Relaxed crystal structures

RbLiBeTe2 (I-4m2), relaxed in r2SCAN+rVV10:
{"group": "I-4m2", "cell": {"a": 4.25, "c": 14.922}, "sites": [["Rb", "2a", 0, 0, 0], ["Li", "2c", 0, 0.5, 0.25], ["Be", "2d", 0, 0.5, 0.75], ["Te", "4e", 0, 0, 0.3502]]}

RbLiBeTe2 (Cmme), relaxed in r2SCAN+rVV10:
{"group": "Cmme", "cell": {"a": 14.712, "b": 6.146, "c": 6.159}, "sites": [["Rb", "4g", 0, 0.25, 0.7402], ["Be", "4a", 0.25, 0, 0], ["Li", "4b", 0.25, 0, 0.5], ["Te", "8n", 0.1511, 0.25, 0.2173]]}

Pr4Pt3Te (P63/mmc), relaxed in r2SCAN+rVV10:
{"group": "P6_3/mmc", "cell": {"a": 4.255, "c": 28.602}, "sites": [["Pr", "4e", 0, 0, 0.1734], ["Pr", "4f", "1/3", "2/3", 0.0576], ["Pt", "2a", 0, 0, 0], ["Pt", "4f", "1/3", "2/3", 0.6178], ["Te", "2c", "1/3", "2/3", 0.25]]}

La4Pd3Te (P63/mmc), relaxed in r2SCAN+rVV10:
{"group": "P6_3/mmc", "cell": {"a": 4.294, "c": 29.083}, "sites": [["La", "4e", 0, 0, 0.1735], ["La", "4f", "1/3", "2/3", 0.0574], ["Pd", "2a", 0, 0, 0], ["Pd", "4f", "1/3", "2/3", 0.6167], ["Te", "2c", "1/3", "2/3", 0.25]]}
